Relaxed structures: F-43m CdTe(100) on R-3m AgScO2(01-12)

2 cells of CdTe(100) on 2 of AgScO2(01-12), with [001] along [2-1-10]; the film is strained by −1.0% and −2.0% in the plane and +2.3% along its normal. The learned potential PET-MAD placed the film on the substrate, for up to three pairs of terminations. DFT then relaxed up to 6 Å on each side of the interface, with the rest of the substrate held and the rest of the film rigid, and the same atoms of each slab alone.

The strained slab of F-43m CdTe(100) alone (14 Cd and 14 Te atoms), relaxed in r2SCAN+rVV10:
28
Lattice="6.3988 0 0 0 6.4604 0 0 0 33.6" pbc="T T F"
Te 1.321 0.377 6.743
Te 5.02 3.112 6.733
Cd 3.166 4.972 6.692
Cd 3.178 1.745 8.447
Cd 6.371 4.971 8.451
Te 4.763 0.12 10.132
Te 1.584 3.368 10.132
Cd 6.369 1.747 11.792
Cd 3.17 4.977 11.792
Te 1.57 0.132 13.46
Te 4.769 3.362 13.46
Cd 3.17 1.747 15.129
Cd 6.369 4.977 15.129
Te 4.769 0.132 16.798
Te 1.57 3.362 16.798
Cd 6.369 1.747 18.467
Cd 3.17 4.977 18.467
Te 1.57 0.132 20.135
Te 4.769 3.362 20.135
Cd 3.17 1.747 21.804
Cd 6.369 4.977 21.804
Te 4.772 0.12 23.468
Te 1.555 3.363 23.468
Cd 3.159 4.977 25.146
Cd 6.359 1.747 25.153
Te 1.815 0.38 26.862
Te 4.51 3.118 26.862
Cd 6.356 4.985 26.908

The interface (14 Ag, 14 Cd, 28 O, 14 Sc and 14 Te atoms), relaxed in r2SCAN+rVV10:
84
Lattice="6.3988 0 0 0 6.4604 0 0 0 56" pbc="T T F"
O 3.198 3.623 6.811
O 6.398 3.623 6.811
Ag 3.199 1.649 7.391
Ag 6.398 1.649 7.391
Sc 1.601 4.682 7.401
Sc 4.8 4.682 7.401
O 0 6.079 7.836
O 3.2 6.079 7.836
O 1.6 4.469 9.415
O 4.8 4.469 9.415
Sc 0 5.757 9.92
Sc 3.199 5.757 9.92
Ag 1.601 2.486 9.996
Ag 4.8 2.486 9.996
O 1.601 0.5 10.532
O 4.8 0.5 10.532
O 0 5.272 11.991
O 3.199 5.272 11.991
Sc 1.6 0.061 12.582
Sc 4.799 0.061 12.582
Ag 0 3.292 12.582
Ag 3.199 3.292 12.582
O 0 1.311 13.173
O 3.199 1.311 13.173
O 1.6 6.064 14.646
O 4.799 6.064 14.646
Sc 0 0.854 15.237
Sc 3.199 0.854 15.237
Ag 1.6 4.084 15.237
Ag 4.799 4.084 15.237
O 1.6 2.103 15.828
O 4.799 2.103 15.828
O 0 0.396 17.301
O 3.199 0.396 17.301
Sc 1.6 1.646 17.892
Sc 4.799 1.646 17.892
Ag 0 4.876 17.892
Ag 3.199 4.876 17.892
O 0 2.896 18.483
O 3.199 2.896 18.483
O 1.602 1.192 19.939
O 4.789 1.173 19.951
Sc 3.193 2.407 20.544
Sc 6.393 2.389 20.558
Ag 1.593 5.685 20.562
Ag 4.796 5.65 20.568
O 1.587 3.7 21.13
O 4.798 3.656 21.157
O 0.053 1.964 22.569
O 3.128 1.961 22.586
Sc 1.604 3.329 23.118
Sc 4.752 3.208 23.169
Ag 0.039 6.342 23.186
Ag 3.197 6.386 23.18
O 3.217 4.376 23.757
O 6.375 4.316 24.032
Te 5.105 1.292 25.531
Cd 5.725 3.99 26.132
Cd 3.333 0.764 27.514
Te 1.255 2.218 28.431
Te 4.745 5.041 28.541
Cd 0.017 0.323 30.112
Cd 3.058 3.411 30.182
Te 4.765 1.916 31.814
Te 1.565 5.146 31.814
Cd 3.165 0.301 33.483
Cd 6.364 3.531 33.483
Te 1.565 1.916 35.151
Te 4.765 5.146 35.151
Cd 6.364 0.301 36.82
Cd 3.165 3.531 36.82
Te 4.765 1.916 38.489
Te 1.565 5.146 38.489
Cd 3.165 0.301 40.157
Cd 6.364 3.531 40.157
Te 1.565 1.916 41.826
Te 4.765 5.146 41.826
Cd 6.348 0.286 43.49
Cd 3.174 3.554 43.489
Te 4.765 1.925 45.166
Te 1.567 5.154 45.179
Cd 2.763 0.725 46.735
Cd 0.378 3.133 46.744
Te 1.525 1.874 48.817

The strained slab of F-43m CdTe(100) alone (14 Cd and 14 Te atoms), relaxed in r2SCAN+rVV10:
28
Lattice="6.3988 0 0 0 6.4604 0 0 0 38.4" pbc="T T F"
Te 4.638 1.863 7.199
Cd 3.42 0.696 9.274
Cd 5.793 3.096 9.272
Te 4.613 5.124 10.849
Te 1.413 1.897 10.86
Cd 6.23 0.26 12.53
Cd 3.008 3.521 12.533
Te 4.617 1.89 14.193
Te 1.418 5.12 14.193
Cd 3.017 0.275 15.862
Cd 6.217 3.505 15.862
Te 1.418 1.89 17.531
Te 4.617 5.12 17.531
Cd 6.217 0.275 19.2
Cd 3.017 3.505 19.2
Te 4.617 1.89 20.868
Te 1.418 5.12 20.868
Cd 3.017 0.275 22.537
Cd 6.217 3.505 22.537
Te 1.418 1.89 24.206
Te 4.617 5.12 24.206
Cd 6.2 0.26 25.869
Cd 3.027 3.528 25.869
Te 4.617 1.899 27.545
Te 1.419 5.128 27.559
Cd 2.615 0.699 29.114
Cd 0.23 3.107 29.124
Te 1.377 1.848 31.196
